Relaxed structures from a DFT study of interstitial H near the interface of amorphous Al2O3 on amorphous InGa3Zn2O8

They can include metastable forms and reference structures, such as a clean host or a free molecule. Learned potentials proposed many of the starting structures, and made any amorphous part.

A periodic cell (Al104Ga60HIn20O316Zn40, charge -1), relaxed in HSE06:
541
Lattice="11 11 0 -11 11 0 0 0 25.3497" pbc="T T T"
Ga -2.639 3.952 0.214
O -3.151 9.378 0.223
O 7.851 9.351 0.219
Ga -2.637 14.923 0.208
O 0.266 9.906 0.271
O 0.268 20.893 0.267
In 2.512 3.906 0.398
In 2.53 14.884 0.385
O -5.397 7.182 0.686
O 5.585 7.188 0.679
Zn -3.503 11.322 0.715
Zn 7.499 11.291 0.688
Zn -7.422 11.693 0.675
Zn 3.586 11.668 0.674
Ga -1.434 9.105 0.921
Ga 5.534 16.235 0.94
Ga -1.43 20.078 0.919
Ga 3.442 7.34 0.988
Ga -5.473 16.24 0.952
Ga 3.435 18.321 0.969
O -2.069 5.508 1.127
O 3.669 5.468 1.121
O -2.076 16.487 1.132
O 3.678 16.453 1.101
In -0.04 6.209 1.217
O 1.506 7.727 1.175
O -5.236 14.188 1.207
O 5.773 14.174 1.187
In -0.042 17.182 1.24
O 1.502 18.704 1.17
O -2.044 2.869 1.591
Zn -0.097 2.883 1.626
O -1.98 13.856 1.565
Zn -0.041 13.882 1.64
O 0.314 0.998 1.709
O -7.724 10.118 1.732
O 0.337 11.991 1.736
O -8.052 13.313 1.667
O 2.955 13.295 1.669
O 3.27 10.111 1.75
Zn -9.563 9.678 1.867
Zn 1.418 9.709 1.89
O 8.953 10.532 2.136
O -2.039 10.56 2.149
O 6.254 11.337 2.195
O -4.753 11.364 2.211
O 0.709 4.491 2.292
O -1.148 7.818 2.311
O -1.149 18.792 2.324
O 0.717 15.488 2.355
Ga -4.988 13.114 2.649
Ga 6.023 13.088 2.606
O -7.073 7.806 2.728
Zn -2.739 17.396 2.748
O -5.023 5.512 2.772
Zn -2.713 6.416 2.758
O 3.925 7.809 2.769
O -5.03 16.531 2.78
O -3.767 8.011 3.08
O 7.23 7.987 3.125
Ga -0.736 11.42 3.14
Ga 10.267 11.389 3.103
Zn -2.273 14.672 3.249
Zn -2.345 3.655 3.284
Ga -5.395 7.291 3.314
Ga 5.594 7.287 3.388
Ga -7.148 9.89 3.443
Ga 3.838 9.854 3.463
In -3.728 10.018 3.479
In 7.267 9.997 3.473
Ga -8.202 13.033 3.454
Ga 2.814 13.014 3.457
O 0.351 9.865 3.593
O 0.348 20.838 3.557
O 0.898 6.747 3.86
Ga -0.324 8.108 3.948
O 7.257 13.42 3.935
O -6.384 13.547 3.884
O -3.681 13.476 3.871
O 4.636 13.539 3.85
Zn -6.276 15.587 3.878
Zn 4.767 15.58 3.907
O 0.921 17.732 3.896
Ga 1.195 4.824 4.029
Ga -0.316 19.08 3.956
O 2.873 11.349 4.141
O -8.14 11.362 4.117
Ga 1.241 15.818 4.091
O -1.039 1.81 4.269
O -2.348 5.235 4.289
Zn 2.755 7.125 4.291
O -1.015 12.857 4.309
O -2.31 16.241 4.288
Zn 2.791 18.127 4.258
O -5.591 9.729 4.386
O 5.405 9.692 4.395
O 1.675 2.953 4.532
O 3.026 5.202 4.595
O 1.75 13.954 4.575
O 3.085 16.21 4.64
O -8.046 8.902 4.973
O 2.937 8.896 5.026
Zn -9.431 10.293 5.046
O 8.589 10.64 4.971
O -2.426 10.715 4.97
O -5.871 7.194 5.133
Zn 1.592 10.335 5.114
O 5.118 7.16 5.204
Ga 8.274 12.485 5.213
Ga -2.771 12.559 5.202
O -5.163 15.271 5.544
O -1.006 8.06 5.62
Ga 5.462 13.439 5.556
O 5.886 15.242 5.613
O 0.417 4.711 5.749
Ga -5.697 13.497 5.678
O -0.909 19.098 5.665
O 0.518 15.708 5.843
Zn -0.327 2.871 5.857
Zn -0.334 13.921 5.905
Ga -6.412 8.823 5.957
Ga 4.585 8.793 5.989
O -4.468 12.183 6.047
O 6.601 12.113 6.096
In -3.207 4.961 6.202
In -3.206 15.958 6.174
Zn 4.795 16.855 6.423
O -2.284 2.833 6.484
In 2.316 3.945 6.481
Zn 4.819 5.789 6.504
O -2.312 13.875 6.516
In 2.433 14.855 6.517
Zn -0.294 6.365 6.555
Zn -0.206 17.387 6.634
In 9.053 9.543 6.736
In -1.873 9.626 6.717
O 0.601 10.298 6.713
O -7.276 13.261 6.688
O 4.037 13.427 6.742
O -10.083 10.496 6.777
O -6.488 10.424 6.975
O 4.518 10.384 7.005
O -3.892 9.211 7.237
O 7.065 9.129 7.26
Ga -4.714 10.839 7.319
Zn -8.821 11.892 7.303
O 0.946 2.49 7.415
Ga 6.285 10.784 7.38
O 0.975 13.462 7.446
O -1.805 16.734 7.425
O -1.829 5.722 7.452
O 1.295 7.071 7.451
O 1.326 18.2 7.499
O -4.681 5.984 7.637
O 3.492 5.082 7.684
O -6.724 8.037 7.75
H -5.326 14.292 7.71
O 3.586 16.106 7.72
O -4.631 16.888 7.697
O 4.242 7.985 7.81
Ga 0.858 8.759 7.797
Zn 1.525 11.595 7.779
Ga 0.96 19.938 7.804
O -2.056 11.31 8.086
O 8.85 11.251 8.07
Ga 4.447 12.905 8.448
Ga -6.4 13.098 8.439
O -0.885 8.86 8.478
In -2.953 13.241 8.537
In 8.048 13.195 8.486
O -0.815 19.983 8.497
Zn 2.849 6.661 8.667
Ga 3.879 9.727 8.693
Ga -7.061 9.803 8.706
O -4.802 12.092 8.719
O 6.121 12.135 8.693
Zn 2.892 17.767 8.659
In 6.191 7.739 8.822
In -4.788 7.808 8.764
O 2.059 9.481 8.941
O 3.164 11.715 8.901
O -7.672 11.789 8.914
O -8.828 9.429 9.046
Ga 5.492 15.823 8.957
O -3.847 3.975 9.075
Ga -5.339 15.687 9.055
Ga 0.393 2.654 9.195
Zn -2.159 5.101 9.228
Ga 0.443 13.724 9.236
Zn -2.071 16.15 9.229
O -3.665 15.002 9.447
O -1.33 3.193 9.501
O -1.262 14.203 9.51
O 5.494 9.65 9.65
O 4.52 14.291 9.643
O -5.486 9.635 9.685
O 0.313 11.86 9.721
O 1.617 3.9 9.843
Ga 9.638 10.922 9.766
Ga -1.37 10.957 9.797
O -6.453 14.3 9.828
O 1.674 14.953 9.839
O 0.234 0.896 9.864
O -6.088 6.285 9.944
Ga -1.484 7.9 9.92
Ga -1.413 18.939 9.912
O 4.967 6.21 9.969
O -3.189 7.269 9.961
O -3.123 18.301 9.958
O -0.853 6.238 10.306
Zn -9.034 11.078 10.251
O -0.743 17.286 10.261
Zn 1.959 11.037 10.389
O 8.222 11.982 10.55
O 2.207 6.885 10.645
Zn -4.698 11.223 10.575
Zn 6.312 11.211 10.568
O -2.738 12.02 10.586
O 2.316 17.914 10.729
Ga 3.13 14.338 10.838
Ga 3.076 3.339 10.875
O -1.201 9.472 10.988
O -1.195 20.474 11.013
In 0.78 5.383 11.152
In 0.856 16.431 11.185
O 3.002 9.796 11.372
O -8.013 9.88 11.392
In -1.853 2.567 11.643
O -8.542 12.758 11.581
O 2.477 12.764 11.556
In -1.847 13.647 11.637
Zn -3.242 6.294 11.733
Ga 4.421 6.353 11.738
Zn -3.182 17.322 11.733
Ga 4.332 17.422 11.708
Ga 2.221 8.269 11.913
O -0.032 3.531 11.99
O 0.014 14.569 11.978
O 3.546 15.674 12.045
Ga 2.236 19.364 11.956
O -2.783 4.453 12.141
O 3.508 4.689 12.085
O -5.636 12.027 12.084
O 5.34 12.014 12.067
O -2.7 15.514 12.209
O -4.988 6.933 12.385
O 6.066 6.932 12.394
Zn -7.326 11.237 12.543
Zn 3.702 11.149 12.561
Ga 1.075 1.538 12.83
Ga -1.157 9.073 12.833
O -0.678 12.147 12.841
Ga 1.109 12.574 12.84
O -0.71 1.1 12.865
O -2.527 7.834 12.945
Ga -1.142 20.096 12.861
O 3.51 7.459 12.997
O 0.636 8.305 12.978
O 3.492 18.5 13.042
O -2.501 18.843 12.977
O 0.64 19.327 13.006
O 0.635 5.628 13.27
O 0.665 16.653 13.295
Ga -4.781 12.883 13.417
Ga 6.197 12.864 13.413
Ga -4.29 8.242 13.517
Ga 6.74 8.24 13.544
O 1.991 11.089 13.542
O -9.029 11.085 13.565
O -2.941 13.141 13.631
O 8.035 13.118 13.618
Al 0.064 4.042 13.694
O -4.976 14.694 13.673
O 6.004 14.673 13.68
Al 0.074 15.068 13.692
Al -3.16 4.082 13.827
Zn 4.149 4.16 13.785
O -4.416 10.033 13.791
O 6.568 10.033 13.793
Zn 4.146 15.183 13.776
Al -3.141 15.101 13.859
O 1.29 2.848 14.086
O 1.308 13.879 14.09
Al 0.723 7.037 14.258
Al 0.739 18.062 14.288
O -1.265 10.03 14.401
O 9.729 10.021 14.449
O -1.441 4.028 14.607
Ga 9.459 11.947 14.598
Ga -1.531 11.965 14.574
O -1.417 15.053 14.627
O -3.479 5.603 14.79
Al 3.758 7.494 14.836
O -3.475 16.605 14.825
Al -7.237 7.511 14.863
O 4.234 5.711 15.049
O 4.233 16.718 15.049
O -5.195 7.618 15.103
O 5.803 7.613 15.105
O -7.6 9.313 15.126
O 3.392 9.301 15.098
O -5.449 12.375 15.125
O 5.531 12.362 15.12
Al -8.956 10.486 15.183
Al 2.038 10.484 15.172
O 2.106 6.776 15.261
O -0.651 7.284 15.298
Al -4.494 10.849 15.316
Al 6.495 10.846 15.323
O 2.113 17.791 15.301
O -0.637 18.284 15.333
O 3.329 3.433 15.508
O 3.331 14.442 15.51
Al -5.089 5.797 15.631
Al -5.094 16.796 15.648
Al -2.206 6.496 15.733
Al -2.193 17.495 15.749
O -0.434 1.905 15.911
Al 1.478 2.516 15.854
Al 2.583 5.124 15.893
Al -1.015 9.001 15.895
O -2.896 11.378 15.904
O 8.086 11.382 15.913
O -0.425 12.912 15.898
Al 1.486 13.527 15.859
Al 2.592 16.132 15.907
Al -1.006 19.995 15.946
O 0.697 9.668 16.046
O 0.889 4.281 16.128
O -2.681 8.226 16.097
O -8.668 11.973 16.071
O 2.329 11.975 16.053
O -2.684 19.216 16.112
O 0.714 20.661 16.06
Al -6.17 13.702 16.178
Al 4.83 13.706 16.17
O 0.902 15.287 16.152
Al -1.114 3.574 16.401
Al -1.105 14.578 16.41
O -5.213 9.814 16.523
O 5.776 9.804 16.524
O -5.13 15.126 16.493
O 5.872 15.13 16.483
Al -4.357 8.225 16.734
Al 6.64 8.219 16.746
Al 4.11 9.362 16.737
Al -6.878 9.376 16.757
O -1.944 5.187 16.931
O -2.829 2.876 16.959
O -6.882 7.662 17.02
O 4.103 7.652 17.006
O -2.824 13.877 16.954
O -1.942 16.188 16.952
O -4.236 6.382 17.171
O -4.252 17.379 17.191
Al -3.606 4.421 17.361
Al -3.606 15.42 17.368
Al -2.932 12.215 17.473
Al 8.06 12.216 17.481
O 2.712 5.317 17.632
O 2.944 10.204 17.629
O 2.726 16.32 17.646
O -8.043 10.209 17.657
O -6.598 12.949 17.673
O 4.403 12.948 17.664
O 1.633 2.539 17.821
Al 1.19 9.625 17.784
O 1.639 13.534 17.82
Al 1.209 20.626 17.791
Al -8.228 12.037 17.934
Al 2.772 12.031 17.924
O -0.708 9.119 18.141
O -0.716 20.115 18.122
O -0.605 3.471 18.225
Al 1.255 4.354 18.234
Al 2.954 6.987 18.158
O 1.493 7.962 18.235
O -0.601 14.467 18.23
Al 1.262 15.355 18.232
Al 2.961 17.992 18.165
O 1.496 18.963 18.249
O -4.36 11.623 18.332
O 6.634 11.617 18.333
O -4.067 8.542 18.464
O 6.931 8.539 18.474
O -1.539 11.821 18.488
O 9.458 11.82 18.488
Al 0.02 1.813 18.558
O 0.205 5.748 18.576
O -10.022 11.206 18.608
O 0.983 11.206 18.607
Al 0.025 12.811 18.562
O 0.207 16.746 18.581
Al -3.657 6.84 18.93
Al -3.658 17.837 18.94
Al -1.439 5.07 18.957
Al -0.159 7.446 18.958
Al -1.437 16.067 18.963
Al -0.156 18.441 18.962
O -3.402 4.788 19.081
O -1.916 6.872 19.089
O -3.401 15.784 19.09
O -1.915 17.87 19.101
Al -5.763 12.554 19.216
Al 5.236 12.551 19.209
Al 9.561 10.255 19.345
Al -4.523 10.069 19.387
Al 6.473 10.064 19.397
Al -1.44 10.257 19.352
O -6.179 9.364 19.648
O 4.811 9.361 19.643
O -7.496 11.935 19.676
O 3.506 11.928 19.665
O 3.559 6.817 19.785
O 3.563 17.822 19.794
O 1.95 4.267 20.036
O 1.955 15.267 20.038
O -4.943 6.448 20.091
O 6.054 6.444 20.098
O -4.944 13.914 20.135
O 6.059 13.914 20.127
O -2.939 10.08 20.224
O 8.065 10.084 20.221
O 0.555 1.892 20.275
O 0.561 12.893 20.276
Al -9.928 11.15 20.49
Al 1.07 11.15 20.492
Al -4.769 15.702 20.522
Al 6.235 15.705 20.516
Al -5.997 7.841 20.64
Al 4.997 7.838 20.634
O -8.81 9.744 20.593
O 2.186 9.744 20.594
O -5.176 11.467 20.625
O 5.824 11.467 20.624
O -1.135 4.714 20.681
O 0.278 7.499 20.677
Al -7.133 10.465 20.679
Al 3.862 10.463 20.674
O -1.126 15.705 20.686
O 0.281 18.494 20.681
Al 3.02 5.492 20.793
O -0.476 10.333 20.791
Al 3.025 16.491 20.794
O -0.472 21.321 20.784
Al 1.395 3.06 21.218
Al 1.403 14.058 21.219
O 4.445 4.594 21.373
O 4.452 15.594 21.37
Al 0.138 5.829 21.529
Al 1.817 8.149 21.531
Al -4.34 12.825 21.484
Al 6.667 12.825 21.473
Al 0.145 16.823 21.534
Al 1.823 19.147 21.529
O -4.656 8.599 21.606
O 6.342 8.608 21.587
O 1.898 6.255 21.916
O -7.315 8.233 21.883
O 3.68 8.224 21.881
Al -3.301 9.583 21.888
Al 7.705 9.577 21.882
O 1.905 17.256 21.919
O -3.733 4.882 22.029
O 8.338 13.35 21.976
O -2.667 13.35 21.978
O -3.733 15.878 22.032
Al -2.047 4.222 22.142
Al -2.049 15.217 22.142
O 2.769 13.447 22.235
O -8.241 13.454 22.241
O -9.904 11.383 22.285
O 1.097 11.389 22.288
O 0.505 3.999 22.382
O 0.526 15.002 22.39
O -6.996 10.948 22.48
O 4.003 10.943 22.473
Al -0.288 10.177 22.599
Al -6.791 14.387 22.648
Al 4.219 14.38 22.638
Al -0.286 21.167 22.593
O -1.818 9.065 22.722
O -1.817 20.052 22.718
O -1.125 6.042 22.768
O 7.2 11.096 22.846
O 5.707 13.445 22.836
O -5.301 13.454 22.844
O -1.12 17.032 22.773
O -3.806 11.106 22.853
O 0.898 8.823 23.037
Al -8.436 11.832 23.037
Al 2.568 11.828 23.038
O 0.897 19.814 23.035
Al -4.353 5.779 23.434
O -5.921 6.406 23.402
O 5.078 6.402 23.397
Al -4.358 16.766 23.437
Al -1.672 7.48 23.542
Al -6.709 7.926 23.478
Al 4.285 7.919 23.478
Al -5.538 10.821 23.519
Al 5.465 10.812 23.502
Al -2.48 12.367 23.468
Al 8.52 12.356 23.459
Al -1.675 18.469 23.542
O -1.684 3.784 23.936
O -0.978 11.485 23.875
O 10.021 11.473 23.867
O -1.674 14.768 23.93
O -3.346 7.12 24.027
O -3.349 18.107 24.023
Al 0.083 3.984 24.051
O -5.543 9.158 24.139
O 5.459 9.152 24.124
Al 0.09 14.975 24.055
O -6.906 14.486 24.408
O 4.106 14.472 24.398
O 2.961 8.03 24.636
O 2.957 19.023 24.629
O -8.852 11.564 24.691
O 2.155 11.553 24.692
O -4.314 4.59 24.82
Al 1.127 8.398 24.779
Al -5.249 13.603 24.772
Al 5.763 13.584 24.757
O -4.318 15.584 24.825
Al 1.12 19.381 24.774
O -5.83 11.868 24.906
O 5.172 11.853 24.897
O -3.428 12.92 24.868
O 7.575 12.899 24.859
O 0.551 2.602 25.045
O 0.962 5.165 24.995
O -0.665 7.719 24.984
Al 6.641 8.188 25.04
O 0.578 13.596 25.049
O 0.961 16.148 25.02
O -0.67 18.702 24.988
Al -4.351 8.2 25.05
Al 0.433 0.755 25.201
Al 0.44 11.756 25.212
